Relaxed structures: P63/mmc Ti(0001) on I-42d CuGaS2(101)

8 cells of Ti(0001) on 2 of CuGaS2(101), with [1-100] along [010]; the film is strained by +4.5% and +0.1% in the plane and −1.9% along its normal. The learned potential PET-MAD placed the film on the substrate, for up to three pairs of terminations. DFT then relaxed up to 6 Å on each side of the interface, with the rest of the substrate held and the rest of the film rigid, and the same atoms of each slab alone.

The interface (Cu20Ga20S40Ti40), relaxed in r2SCAN+rVV10:
120
Lattice="5.3055 0 0 0 11.7306 0 0 0 46.08" pbc="T T F"
S 3.659 1.563 6.536
S 1.006 7.428 6.536
Cu 5.232 0.267 7.09
Cu 2.58 6.132 7.09
Cu 5.001 2.854 7.742
Cu 2.348 8.719 7.742
S 4.074 4.95 8.042
S 1.421 10.816 8.042
Ga 2.738 0.956 8.493
Ga 0.085 6.821 8.493
S 1.361 2.685 9.199
S 4.013 8.55 9.199
Ga 2.645 4.486 9.788
Ga 5.298 10.351 9.788
S 3.971 0.38 10.373
S 1.318 6.245 10.373
Cu 0.001 2.138 10.95
Cu 2.654 8.004 10.95
S 3.982 3.899 11.549
S 1.329 9.764 11.549
Cu 0 5.665 12.141
Cu 2.653 11.53 12.141
S 1.326 1.565 12.73
S 3.979 7.43 12.73
Ga 2.653 3.332 13.324
Ga 0 9.197 13.324
S 1.324 5.098 13.915
S 3.977 10.964 13.915
Ga 0 0.999 14.507
Ga 2.653 6.865 14.507
S 3.979 2.767 15.1
S 1.326 8.632 15.1
Cu 0 4.532 15.69
Cu 2.653 10.397 15.69
S 1.329 0.433 16.281
S 3.982 6.298 16.281
Cu 2.653 2.199 16.873
Cu 0 8.065 16.873
S 1.326 3.964 17.462
S 3.979 9.83 17.462
Ga 2.653 5.732 18.056
Ga 0 11.597 18.056
S 3.977 1.633 18.647
S 1.324 7.498 18.647
Ga 0 3.399 19.239
Ga 2.653 9.264 19.239
S 3.979 5.166 19.832
S 1.326 11.032 19.832
Cu 2.653 1.066 20.422
Cu 0 6.931 20.422
S 1.329 2.832 21.013
S 3.982 8.698 21.013
Cu 2.653 4.599 21.605
Cu 0 10.464 21.605
S 3.979 0.499 22.194
S 1.326 6.364 22.194
Ga 0 2.266 22.788
Ga 2.653 8.131 22.788
S 3.977 4.032 23.379
S 1.324 9.898 23.379
Ga 0.033 5.766 23.963
Ga 2.656 11.677 23.983
S 4.062 7.6 24.509
S 1.27 1.637 24.63
Cu 2.607 3.375 25.106
Cu 5.205 9.468 25.109
S 1.385 5.193 25.674
S 3.95 11.213 25.834
Cu 2.454 7.098 25.897
Cu 0.016 1.228 26.636
S 4.121 3.202 26.767
S 1.251 8.717 26.781
Ga 2.509 10.461 27.46
Ga 5.29 5.197 27.589
S 1.232 0.332 28.547
Ga 0.785 7.526 28.685
Ga 3.843 2.309 28.788
S 3.052 5.998 29.01
S 3.827 9.658 29.175
S 0.844 3.698 29.287
Ti 4.845 0.015 30.444
Ti 2.155 1.578 30.619
Ti 5.037 5.853 30.574
Ti 2.555 7.584 30.744
Ti 2.215 10.483 30.741
Ti 2.468 4.474 30.812
Ti 5.228 8.812 30.954
Ti 4.879 2.888 31.106
Ti 1.153 0.139 32.842
Ti 1.336 6.003 32.877
Ti 4.029 10.357 32.941
Ti 3.868 1.347 32.966
Ti 1.556 3.007 33.025
Ti 4.123 4.572 33.026
Ti 4.106 7.295 32.961
Ti 1.571 8.883 33.044
Ti 5.044 0.059 35.235
Ti 2.392 1.525 35.235
Ti 5.044 2.992 35.235
Ti 2.392 4.458 35.235
Ti 5.044 5.924 35.235
Ti 2.392 7.391 35.235
Ti 5.044 8.857 35.235
Ti 2.392 10.323 35.235
Ti 1.381 0.057 37.549
Ti 4.034 1.523 37.549
Ti 1.381 2.99 37.549
Ti 4.034 4.456 37.549
Ti 1.381 5.922 37.549
Ti 4.034 7.389 37.549
Ti 1.381 8.855 37.549
Ti 4.034 10.321 37.549
Ti 5.001 0.055 39.685
Ti 2.348 1.521 39.685
Ti 5.001 2.987 39.685
Ti 2.348 4.454 39.685
Ti 5.001 5.92 39.685
Ti 2.348 7.386 39.685
Ti 5.001 8.853 39.685
Ti 2.348 10.319 39.685

The strained slab of P63/mmc Ti(0001) alone (Ti40), relaxed in r2SCAN+rVV10:
40
Lattice="5.3055 0 0 0 11.7306 0 0 0 22.4" pbc="T T F"
Ti 5.196 0.196 6.773
Ti 2.542 1.661 6.772
Ti 5.196 3.127 6.77
Ti 2.542 4.594 6.776
Ti 5.196 6.061 6.767
Ti 2.543 7.526 6.774
Ti 5.198 8.993 6.776
Ti 2.541 10.46 6.769
Ti 1.563 0.193 8.887
Ti 4.214 1.663 8.886
Ti 1.561 3.125 8.888
Ti 4.217 4.594 8.886
Ti 1.559 6.061 8.888
Ti 4.215 7.522 8.887
Ti 1.566 8.994 8.889
Ti 4.212 10.459 8.886
Ti 5.216 0.196 11.201
Ti 2.564 1.662 11.201
Ti 5.216 3.128 11.201
Ti 2.564 4.595 11.201
Ti 5.216 6.061 11.201
Ti 2.564 7.527 11.201
Ti 5.216 8.994 11.201
Ti 2.564 10.46 11.201
Ti 1.553 0.194 13.515
Ti 4.206 1.66 13.515
Ti 1.553 3.126 13.515
Ti 4.206 4.593 13.515
Ti 1.553 6.059 13.515
Ti 4.206 7.525 13.515
Ti 1.553 8.992 13.515
Ti 4.206 10.458 13.515
Ti 5.173 0.191 15.651
Ti 2.52 1.658 15.651
Ti 5.173 3.124 15.651
Ti 2.52 4.59 15.651
Ti 5.173 6.057 15.651
Ti 2.52 7.523 15.651
Ti 5.173 8.989 15.651
Ti 2.52 10.456 15.651

The interface (Cu20Ga20S40Ti40), relaxed in r2SCAN+rVV10:
120
Lattice="5.3055 0 0 0 11.7306 0 0 0 48" pbc="T T F"
S 3.98 5.031 7.405
S 1.327 10.896 7.405
S 1.266 2.735 8.392
S 3.919 8.601 8.392
Ga 2.272 0.771 8.53
Ga 4.925 6.636 8.53
Ga 2.645 4.394 9.084
Ga 5.298 10.259 9.084
S 4.054 0.371 9.813
S 1.401 6.236 9.813
Cu 0.099 2.175 10.273
Cu 2.752 8.04 10.273
S 3.967 3.873 10.915
S 1.314 9.738 10.915
Cu 5.272 5.646 11.495
Cu 2.62 11.511 11.495
S 1.327 1.569 12.107
S 3.98 7.435 12.107
Ga 2.653 3.332 12.697
Ga 0 9.197 12.697
S 1.324 5.098 13.288
S 3.977 10.964 13.288
Ga 0 0.999 13.88
Ga 2.653 6.865 13.88
S 3.979 2.767 14.473
S 1.326 8.632 14.473
Cu 0 4.532 15.062
Cu 2.653 10.397 15.062
S 1.329 0.433 15.654
S 3.982 6.298 15.654
Cu 2.653 2.199 16.245
Cu 0 8.065 16.245
S 1.326 3.964 16.835
S 3.979 9.83 16.835
Ga 2.653 5.732 17.428
Ga 0 11.597 17.428
S 3.977 1.633 18.02
S 1.324 7.498 18.02
Ga 0 3.399 18.611
Ga 2.653 9.264 18.611
S 3.979 5.166 19.205
S 1.326 11.032 19.205
Cu 2.653 1.066 19.794
Cu 0 6.931 19.794
S 1.329 2.832 20.386
S 3.982 8.698 20.386
Cu 2.653 4.599 20.977
Cu 0 10.464 20.977
S 3.979 0.499 21.567
S 1.326 6.364 21.567
Ga 0 2.266 22.16
Ga 2.653 8.131 22.16
S 3.977 4.032 22.752
S 1.324 9.898 22.752
Ga 0 5.798 23.343
Ga 2.653 11.664 23.343
S 1.326 1.701 23.937
S 3.979 7.566 23.937
Cu 2.653 3.466 24.526
Cu 0 9.331 24.526
S 1.329 5.237 25.101
S 3.983 11.099 25.102
Cu 0.008 1.118 25.706
Cu 2.673 6.98 25.724
S 4.003 2.878 26.298
S 1.355 8.763 26.275
Ga 5.292 4.688 26.873
Ga 2.646 10.56 26.875
S 1.282 0.55 27.522
S 3.975 6.451 27.533
Ga 0.003 8.258 28.031
Ga 2.656 2.308 28.073
S 1.544 4.274 28.502
S 4.002 10.066 28.639
Cu 3.311 5.713 29.691
Cu 0.837 11.533 29.693
Cu 5.191 3.947 29.936
Cu 3.104 8.475 29.977
S 0.827 7.899 30.145
S 3.326 1.71 30.212
Ti 2.155 3.926 31.543
Ti 4.379 11.319 31.559
Ti 1.723 9.864 31.724
Ti 1.783 0.908 31.866
Ti 4.733 2.548 31.949
Ti 4.691 5.457 31.87
Ti 2.204 6.891 31.873
Ti 4.639 8.399 31.977
Ti 1.11 5.344 33.917
Ti 3.522 9.944 33.928
Ti 0.773 11.221 33.944
Ti 3.686 0.987 33.974
Ti 1.134 2.581 34.008
Ti 3.612 4.012 33.991
Ti 1.106 8.315 34.038
Ti 3.767 6.897 34.1
Ti 1.997 1.033 36.269
Ti 4.65 2.499 36.269
Ti 1.997 3.966 36.269
Ti 4.65 5.432 36.269
Ti 1.997 6.898 36.269
Ti 4.65 8.365 36.269
Ti 1.997 9.831 36.269
Ti 4.65 11.297 36.269
Ti 3.639 1.031 38.582
Ti 0.987 2.497 38.582
Ti 3.639 3.964 38.582
Ti 0.987 5.43 38.582
Ti 3.639 6.896 38.582
Ti 0.987 8.363 38.582
Ti 3.639 9.829 38.582
Ti 0.987 11.295 38.582
Ti 1.954 1.029 40.718
Ti 4.607 2.495 40.718
Ti 1.954 3.961 40.718
Ti 4.607 5.428 40.718
Ti 1.954 6.894 40.718
Ti 4.607 8.36 40.718
Ti 1.954 9.827 40.718
Ti 4.607 11.293 40.718
